Relaxed structures: Fm-3m Ag(111) on P42/n Nb3Si(100)

15 cells of Ag(111) on 2 of Nb3Si(100), with [31-4] along [010]; the film is strained by +1.1% and −3.1% in the plane and +1.0% along its normal. The learned potential PET-MAD placed the film on the substrate, for up to three pairs of terminations. DFT then relaxed up to 6 Å on each side of the interface, with the rest of the substrate held and the rest of the film rigid, and the same atoms of each slab alone.

The interface (Ag75Nb72Si24), relaxed in r2SCAN+rVV10:
171
Lattice="0 10.2065 0 -10.3842 0 0 0 0 40.32" pbc="T T F"
Nb -8.978 5.128 7.204
Nb -3.786 5.128 7.204
Si -6.375 5.225 7.464
Si -1.183 5.225 7.464
Nb -7.689 2.365 7.92
Nb -2.497 2.365 7.92
Nb -10.309 7.729 7.933
Nb -5.117 7.729 7.933
Si -6.549 9.987 8.292
Si -1.357 9.987 8.292
Nb -10.25 3.151 8.515
Nb -5.058 3.151 8.515
Nb -7.719 7.219 8.687
Nb -2.527 7.219 8.687
Nb -9.116 10.125 9.031
Nb -3.924 10.125 9.031
Nb -7.646 4.259 9.711
Nb -2.454 4.259 9.711
Nb -10.281 5.968 9.789
Nb -5.088 5.968 9.789
Nb -6.343 1.455 10.405
Nb -1.151 1.455 10.405
Si -8.898 2.072 10.368
Si -3.706 2.072 10.368
Nb -6.452 8.748 10.696
Nb -1.26 8.748 10.696
Si -9.047 8.114 10.756
Si -3.855 8.114 10.756
Nb -10.22 4.066 11.481
Nb -5.028 4.066 11.481
Nb -7.657 6.013 11.613
Nb -2.465 6.013 11.613
Nb -9.197 0.131 12.054
Nb -4.005 0.131 12.054
Nb -7.713 2.922 12.54
Nb -2.521 2.922 12.54
Si -6.645 0.287 12.699
Si -1.452 0.287 12.699
Nb -10.309 7.043 12.781
Nb -5.117 7.043 12.781
Nb -7.863 8.266 13.523
Nb -2.671 8.266 13.523
Si -6.336 4.817 13.605
Si -1.144 4.817 13.605
Nb -5.267 2.181 13.764
Nb -0.075 2.181 13.764
Nb -8.965 4.937 14.214
Nb -3.773 4.937 14.214
Nb -5.364 9.342 14.714
Nb -0.172 9.342 14.714
Nb -7.961 0.99 14.839
Nb -2.768 0.99 14.839
Si -9.241 7.202 15.417
Si -4.048 7.202 15.417
Nb -6.612 6.593 15.538
Nb -1.42 6.593 15.538
Nb -6.612 3.614 15.87
Nb -1.42 3.614 15.87
Si -9.241 3.005 15.99
Si -4.048 3.005 15.99
Nb -7.942 9.217 16.583
Nb -2.758 9.212 16.592
Nb -5.346 0.849 16.691
Nb -0.165 0.844 16.684
Nb -8.948 5.256 17.19
Nb -3.752 5.266 17.188
Nb -5.244 8.06 17.659
Nb -0.064 8.056 17.659
Si -6.309 5.411 17.784
Si -1.116 5.404 17.793
Nb -7.875 1.922 17.88
Nb -2.686 1.916 17.897
Nb -10.347 3.094 18.594
Nb -5.146 3.101 18.599
Si -1.456 9.947 18.733
Si -6.634 9.963 18.721
Nb -7.71 7.33 18.84
Nb -2.504 7.295 18.876
Nb -9.224 10.052 19.337
Nb -4.016 10.023 19.412
Nb -7.645 4.213 19.687
Nb -2.44 4.184 19.72
Nb -10.19 6.078 19.941
Nb -4.989 6.089 19.919
Si -8.912 2.083 20.508
Si -3.733 2.061 20.549
Nb -6.316 1.413 20.753
Nb -1.12 1.35 20.795
Nb -1.219 8.718 20.966
Nb -6.415 8.788 20.97
Si -9.001 8.182 21.106
Si -3.772 8.107 21.166
Nb -0.03 4.018 21.432
Nb -5.193 4.106 21.42
Nb -7.514 6.098 21.429
Nb -2.408 5.903 21.587
Ag -8.693 0.276 22.282
Ag -3.46 0.135 22.477
Ag -7.831 3.128 22.627
Ag -2.639 2.922 22.667
Ag -10.221 6.795 22.922
Ag -5.181 7.425 23.211
Ag -6.131 0.066 23.468
Ag -10.347 2.13 23.608
Ag -7.857 8.082 23.637
Ag -0.598 9.648 23.598
Ag -5.286 2.598 23.71
Ag -2.468 7.66 23.763
Ag -3.977 5.073 23.882
Ag -6.865 5.28 23.933
Ag -1.118 4.675 23.983
Ag -2.401 1.192 25.002
Ag -7.822 2.535 25.468
Ag -4.399 9.272 25.49
Ag -9.309 8.043 25.949
Ag -9.912 0.561 25.982
Ag -2.942 3.747 26.049
Ag -8.658 5.282 25.959
Ag -6.491 7.244 25.974
Ag -7.186 9.993 26.015
Ag -5.026 1.664 26.15
Ag -0.177 3.231 26.125
Ag -5.709 4.425 26.149
Ag -0.975 6.141 26.122
Ag -3.724 6.651 26.087
Ag -1.683 8.875 26.099
Ag -1.091 0.029 28.388
Ag -3.861 0.709 28.388
Ag -6.63 1.389 28.388
Ag -9.399 2.07 28.388
Ag -1.784 2.75 28.388
Ag -4.553 3.431 28.388
Ag -7.322 4.111 28.388
Ag -10.091 4.792 28.388
Ag -2.476 5.472 28.388
Ag -5.245 6.152 28.388
Ag -8.014 6.833 28.388
Ag -0.399 7.513 28.388
Ag -3.168 8.194 28.388
Ag -5.938 8.874 28.388
Ag -8.707 9.555 28.388
Ag -5.436 0.232 30.752
Ag -8.205 0.912 30.752
Ag -0.59 1.593 30.752
Ag -3.359 2.273 30.752
Ag -6.128 2.954 30.752
Ag -8.897 3.634 30.752
Ag -1.282 4.314 30.752
Ag -4.051 4.995 30.752
Ag -6.821 5.675 30.752
Ag -9.59 6.356 30.752
Ag -1.974 7.036 30.752
Ag -4.744 7.717 30.752
Ag -7.513 8.397 30.752
Ag -10.282 9.078 30.752
Ag -2.667 9.758 30.752
Ag -9.786 0.445 33.142
Ag -2.17 1.125 33.142
Ag -4.939 1.806 33.142
Ag -7.709 2.486 33.142
Ag -0.094 3.166 33.142
Ag -2.863 3.847 33.142
Ag -5.632 4.527 33.142
Ag -8.401 5.208 33.142
Ag -0.786 5.888 33.142
Ag -3.555 6.569 33.142
Ag -6.324 7.249 33.142
Ag -9.093 7.929 33.142
Ag -1.478 8.61 33.142
Ag -4.247 9.29 33.142
Ag -7.016 9.971 33.142

The strained slab of Fm-3m Ag(111) alone (Ag75), relaxed in r2SCAN+rVV10:
75
Lattice="0 10.2065 0 -10.3842 0 0 0 0 23.04" pbc="T T F"
Ag -5.536 0.26 6.767
Ag -8.303 0.942 6.767
Ag -0.689 1.621 6.767
Ag -3.459 2.302 6.768
Ag -6.228 2.984 6.769
Ag -8.998 3.663 6.768
Ag -1.382 4.343 6.767
Ag -4.15 5.024 6.766
Ag -6.921 5.704 6.767
Ag -9.688 6.385 6.767
Ag -2.074 7.065 6.767
Ag -4.843 7.744 6.766
Ag -7.612 8.426 6.768
Ag -10.38 9.106 6.766
Ag -2.765 9.787 6.767
Ag -9.879 0.47 9.155
Ag -2.263 1.15 9.152
Ag -5.031 1.831 9.153
Ag -7.802 2.511 9.154
Ag -0.186 3.192 9.154
Ag -2.954 3.873 9.153
Ag -5.725 4.553 9.153
Ag -8.495 5.234 9.154
Ag -0.878 5.914 9.153
Ag -3.646 6.595 9.153
Ag -6.416 7.274 9.153
Ag -9.185 7.956 9.154
Ag -1.569 8.635 9.153
Ag -4.339 9.316 9.152
Ag -7.108 9.997 9.153
Ag -3.833 0.677 11.52
Ag -6.603 1.357 11.52
Ag -9.372 2.038 11.52
Ag -1.757 2.718 11.52
Ag -4.526 3.398 11.52
Ag -7.295 4.079 11.52
Ag -10.064 4.759 11.52
Ag -2.449 5.44 11.52
Ag -5.218 6.12 11.52
Ag -7.987 6.801 11.52
Ag -0.372 7.481 11.52
Ag -3.141 8.162 11.52
Ag -5.91 8.842 11.52
Ag -8.679 9.522 11.52
Ag -1.064 10.203 11.52
Ag -5.409 0.2 13.884
Ag -8.178 0.88 13.884
Ag -0.563 1.561 13.884
Ag -3.332 2.241 13.884
Ag -6.101 2.921 13.884
Ag -8.87 3.602 13.884
Ag -1.255 4.282 13.884
Ag -4.024 4.963 13.884
Ag -6.793 5.643 13.884
Ag -9.562 6.324 13.884
Ag -1.947 7.004 13.884
Ag -4.716 7.684 13.884
Ag -7.486 8.365 13.884
Ag -10.255 9.045 13.884
Ag -2.64 9.726 13.884
Ag -9.758 0.412 16.274
Ag -2.143 1.093 16.274
Ag -4.912 1.773 16.274
Ag -7.682 2.454 16.274
Ag -0.066 3.134 16.274
Ag -2.836 3.815 16.274
Ag -5.605 4.495 16.274
Ag -8.374 5.176 16.274
Ag -0.759 5.856 16.274
Ag -3.528 6.536 16.274
Ag -6.297 7.217 16.274
Ag -9.066 7.897 16.274
Ag -1.451 8.578 16.274
Ag -4.22 9.258 16.274
Ag -6.989 9.939 16.274

The interface (Ag75Nb72Si24), relaxed in r2SCAN+rVV10:
171
Lattice="0 10.2065 0 -10.3842 0 0 0 0 40.32" pbc="T T F"
Nb -7.636 2.009 7.19
Nb -2.444 2.009 7.19
Si -6.551 9.774 7.534
Si -1.359 9.774 7.534
Nb -10.3 3.524 7.711
Nb -5.108 3.524 7.711
Nb -7.572 7.163 8.017
Nb -2.38 7.163 8.017
Nb -9.1 9.966 8.237
Nb -3.908 9.966 8.237
Nb -7.609 4.218 8.787
Nb -2.417 4.218 8.787
Nb -10.273 6.196 8.854
Nb -5.081 6.196 8.854
Si -9.007 2.075 9.425
Si -3.814 2.075 9.425
Nb -6.424 1.449 9.496
Nb -1.232 1.449 9.496
Nb -6.392 8.712 9.939
Nb -1.199 8.712 9.939
Si -8.942 8.094 10.034
Si -3.75 8.094 10.034
Nb -10.221 4.125 10.606
Nb -5.029 4.125 10.606
Nb -7.628 5.949 10.735
Nb -2.436 5.949 10.735
Nb -9.171 0.168 11.183
Nb -3.979 0.168 11.183
Nb -7.724 2.913 11.674
Nb -2.532 2.913 11.674
Si -6.626 0.296 11.835
Si -1.434 0.296 11.835
Nb -10.308 7.037 11.947
Nb -5.116 7.037 11.947
Si -6.336 4.817 12.746
Si -1.144 4.817 12.746
Nb -7.863 8.266 12.664
Nb -2.671 8.266 12.664
Nb -5.267 2.181 12.905
Nb -0.075 2.181 12.905
Nb -8.965 4.937 13.355
Nb -3.773 4.937 13.355
Nb -5.364 9.342 13.855
Nb -0.172 9.342 13.855
Nb -7.961 0.99 13.98
Nb -2.768 0.99 13.98
Si -9.241 7.202 14.558
Si -4.048 7.202 14.558
Nb -6.612 6.593 14.679
Nb -1.42 6.593 14.679
Nb -6.612 3.614 15.011
Nb -1.42 3.614 15.011
Si -9.241 3.005 15.131
Si -4.048 3.005 15.131
Nb -7.961 9.217 15.709
Nb -2.768 9.217 15.709
Nb -5.364 0.865 15.834
Nb -0.172 0.865 15.834
Nb -8.965 5.269 16.334
Nb -3.773 5.269 16.334
Nb -5.255 7.999 16.771
Nb -0.064 8.003 16.772
Si -6.325 5.434 16.946
Nb -7.858 1.889 16.987
Nb -2.671 1.894 16.995
Si -1.135 5.435 16.952
Nb -10.307 3.22 17.708
Nb -5.102 3.21 17.723
Si -1.452 9.829 17.849
Si -6.639 9.822 17.86
Nb -7.729 7.299 18.066
Nb -2.535 7.285 18.074
Nb -9.187 10.004 18.474
Nb -3.989 9.992 18.491
Nb -7.632 4.281 18.905
Nb -2.433 4.272 18.926
Nb -10.231 6.098 19.15
Nb -5.024 6.095 19.124
Si -8.944 2.129 19.531
Nb -6.346 1.484 19.562
Nb -1.163 1.492 19.555
Si -3.715 2.129 19.568
Nb -1.249 8.738 20.228
Si -3.772 8.111 20.349
Si -8.97 8.166 20.331
Nb -6.466 8.75 20.283
Nb -10.29 3.991 20.862
Nb -5.036 3.967 20.869
Nb -7.573 5.939 20.943
Nb -2.379 5.88 20.951
Nb -3.79 0.323 21.344
Nb -8.984 0.402 21.39
Nb -7.645 3.129 21.502
Nb -2.456 2.947 21.741
Si -1.205 0.521 21.928
Si -6.4 0.587 22.002
Ag -5.038 6.761 22.073
Ag -10.186 6.905 22.128
Ag -2.461 7.877 23.059
Ag -4.959 2.113 23.416
Ag -0.198 2.348 23.496
Ag -1.213 5.038 23.546
Ag -6.353 4.526 23.586
Ag -8.976 4.767 23.559
Ag -3.782 4.784 23.573
Ag -7.332 7.08 23.587
Ag -4.987 9.118 23.638
Ag -0.08 9.269 23.674
Ag -7.727 9.64 23.828
Ag -2.632 0.653 23.931
Ag -7.896 2.077 23.946
Ag -0.7 7.092 25.484
Ag -3.47 7.818 25.764
Ag -5.5 5.804 25.943
Ag -9.706 1.591 26.048
Ag -2.062 2.412 25.957
Ag -4.807 3.103 25.984
Ag -10.376 4.346 26.02
Ag -8.376 6.379 26.024
Ag -6.28 8.427 26.034
Ag -4.205 0.32 26.081
Ag -7.583 3.736 26.071
Ag -2.721 5.143 26.074
Ag -9.062 9.062 26.101
Ag -1.407 9.779 26.122
Ag -6.878 0.958 26.15
Ag -8.5 0.519 28.395
Ag -0.885 1.199 28.395
Ag -3.654 1.879 28.395
Ag -6.423 2.56 28.395
Ag -9.193 3.24 28.395
Ag -1.577 3.921 28.395
Ag -4.346 4.601 28.395
Ag -7.116 5.282 28.395
Ag -9.885 5.962 28.395
Ag -2.27 6.642 28.395
Ag -5.039 7.323 28.395
Ag -7.808 8.003 28.395
Ag -0.193 8.684 28.395
Ag -2.962 9.364 28.395
Ag -5.731 10.045 28.395
Ag -10.075 0.042 30.759
Ag -2.46 0.722 30.759
Ag -5.229 1.402 30.759
Ag -7.999 2.083 30.759
Ag -0.384 2.763 30.759
Ag -3.153 3.444 30.759
Ag -5.922 4.124 30.759
Ag -8.691 4.804 30.759
Ag -1.076 5.485 30.759
Ag -3.845 6.165 30.759
Ag -6.614 6.846 30.759
Ag -9.383 7.526 30.759
Ag -1.768 8.207 30.759
Ag -4.537 8.887 30.759
Ag -7.306 9.568 30.759
Ag -4.041 0.254 33.149
Ag -6.81 0.935 33.149
Ag -9.579 1.615 33.149
Ag -1.964 2.296 33.149
Ag -4.733 2.976 33.149
Ag -7.502 3.656 33.149
Ag -10.271 4.337 33.149
Ag -2.656 5.017 33.149
Ag -5.425 5.698 33.149
Ag -8.194 6.378 33.149
Ag -0.579 7.059 33.149
Ag -3.349 7.739 33.149
Ag -6.118 8.419 33.149
Ag -8.887 9.1 33.149
Ag -1.272 9.78 33.149

The interface (Ag75Nb72Si24), relaxed in r2SCAN+rVV10:
171
Lattice="0 10.2065 0 -10.3842 0 0 0 0 40.32" pbc="T T F"
Nb -5.397 9.158 7.364
Nb -0.205 9.158 7.364
Nb -7.88 1.026 7.462
Nb -2.688 1.026 7.462
Si -9.013 7.131 7.713
Si -3.821 7.131 7.713
Nb -6.378 6.682 7.911
Nb -1.186 6.682 7.911
Si -9.329 3.021 8.237
Si -4.137 3.021 8.237
Nb -6.716 3.577 8.394
Nb -1.524 3.577 8.394
Nb -7.935 9.243 8.932
Nb -2.743 9.243 8.932
Nb -5.326 0.808 9.054
Nb -0.134 0.808 9.054
Nb -8.963 5.234 9.459
Nb -3.771 5.234 9.459
Nb -5.237 7.991 10.01
Nb -0.045 7.991 10.01
Si -6.326 5.416 10.131
Si -1.134 5.416 10.131
Nb -7.862 1.947 10.228
Nb -2.67 1.947 10.228
Nb -10.318 3.165 10.956
Nb -5.126 3.165 10.956
Si -6.618 9.918 11.069
Si -1.426 9.918 11.069
Nb -7.72 7.284 11.192
Nb -2.528 7.284 11.192
Nb -9.185 10.045 11.669
Nb -3.993 10.045 11.669
Nb -7.622 4.248 12.126
Nb -2.43 4.248 12.126
Nb -10.212 6.093 12.272
Nb -5.02 6.093 12.272
Si -8.932 2.099 12.85
Si -3.74 2.099 12.85
Nb -6.369 1.49 12.971
Nb -1.176 1.49 12.971
Nb -6.369 8.717 13.302
Nb -1.176 8.717 13.302
Si -8.932 8.108 13.423
Si -3.74 8.108 13.423
Nb -10.212 4.114 14.001
Nb -5.02 4.114 14.001
Nb -7.616 5.968 14.126
Nb -2.424 5.968 14.126
Nb -9.208 0.166 14.626
Nb -4.016 0.166 14.626
Nb -7.713 2.922 15.077
Nb -2.521 2.922 15.077
Si -6.645 0.287 15.235
Si -1.452 0.287 15.235
Nb -10.309 7.043 15.318
Nb -5.117 7.043 15.318
Si -6.336 4.817 16.141
Si -1.144 4.817 16.141
Nb -7.863 8.266 16.059
Nb -2.671 8.266 16.059
Nb -5.267 2.181 16.3
Nb -0.075 2.181 16.3
Nb -8.977 4.94 16.812
Nb -3.781 4.95 16.789
Nb -5.358 9.29 17.202
Nb -0.165 9.287 17.205
Nb -7.976 1.051 17.345
Nb -2.789 1.052 17.342
Si -3.976 7.189 18.036
Nb -6.561 6.544 18.125
Nb -1.376 6.558 18.124
Si -9.158 7.173 18.092
Nb -6.656 3.674 18.435
Nb -1.455 3.662 18.407
Si -4.085 3.048 18.513
Si -9.264 3.023 18.563
Nb -7.951 9.338 18.99
Nb -2.768 9.342 19.042
Nb -5.391 0.862 19.117
Nb -0.202 0.852 19.114
Nb -3.877 5.235 19.835
Nb -9.082 5.198 19.883
Nb -5.32 8.075 20.1
Nb -0.202 8.126 20.082
Nb -7.891 2.049 20.544
Nb -2.709 2.133 20.472
Si -1.272 5.348 20.497
Si -6.456 5.355 20.557
Nb -5.28 2.872 20.942
Nb -0.071 2.733 20.998
Nb -7.899 7.517 20.962
Nb -2.738 7.57 21.114
Si -6.754 9.924 21.262
Si -1.56 10.082 21.311
Nb -4.179 0.025 21.498
Nb -9.336 10.044 21.511
Ag -10.326 6.446 22.483
Ag -2.181 4.264 22.637
Ag -4.845 5.222 22.762
Ag -5.416 7.926 23.183
Ag -6.874 3.214 23.34
Ag -7.59 5.88 23.309
Ag -1.35 1.59 23.354
Ag -4.05 2.324 23.464
Ag -9.7 3.986 23.464
Ag -0.629 8.89 23.529
Ag -6.199 0.514 23.579
Ag -8.197 8.615 23.639
Ag -8.946 1.371 23.671
Ag -2.66 6.786 23.728
Ag -3.241 9.606 23.856
Ag -3.44 4.098 25.599
Ag -6.195 4.735 25.665
Ag -0.103 0.534 25.819
Ag -0.736 3.259 25.757
Ag -8.97 5.386 25.805
Ag -6.939 7.41 25.809
Ag -2.824 1.304 25.885
Ag -5.567 2.039 25.866
Ag -8.307 2.739 25.925
Ag -1.306 5.955 25.88
Ag -4.241 6.75 25.898
Ag -9.719 8.041 25.89
Ag -4.98 9.474 25.9
Ag -7.711 10.185 25.916
Ag -2.069 8.663 26.015
Ag -1.602 0.143 28.229
Ag -4.371 0.823 28.229
Ag -7.14 1.504 28.229
Ag -9.909 2.184 28.229
Ag -2.294 2.864 28.229
Ag -5.064 3.545 28.229
Ag -7.833 4.225 28.229
Ag -0.217 4.906 28.229
Ag -2.987 5.586 28.229
Ag -5.756 6.267 28.229
Ag -8.525 6.947 28.229
Ag -0.91 7.628 28.229
Ag -3.679 8.308 28.229
Ag -6.448 8.988 28.229
Ag -9.217 9.669 28.229
Ag -5.947 0.346 30.594
Ag -8.716 1.027 30.594
Ag -1.101 1.707 30.594
Ag -3.87 2.387 30.594
Ag -6.639 3.068 30.594
Ag -9.408 3.748 30.594
Ag -1.793 4.429 30.594
Ag -4.562 5.109 30.594
Ag -7.331 5.79 30.594
Ag -10.1 6.47 30.594
Ag -2.485 7.15 30.594
Ag -5.254 7.831 30.594
Ag -8.023 8.511 30.594
Ag -0.408 9.192 30.594
Ag -3.177 9.872 30.594
Ag -10.296 0.559 32.983
Ag -2.681 1.239 32.983
Ag -5.45 1.92 32.983
Ag -8.219 2.6 32.983
Ag -0.604 3.281 32.983
Ag -3.373 3.961 32.983
Ag -6.142 4.641 32.983
Ag -8.912 5.322 32.983
Ag -1.296 6.002 32.983
Ag -4.066 6.683 32.983
Ag -6.835 7.363 32.983
Ag -9.604 8.044 32.983
Ag -1.989 8.724 32.983
Ag -4.758 9.405 32.983
Ag -7.527 10.085 32.983
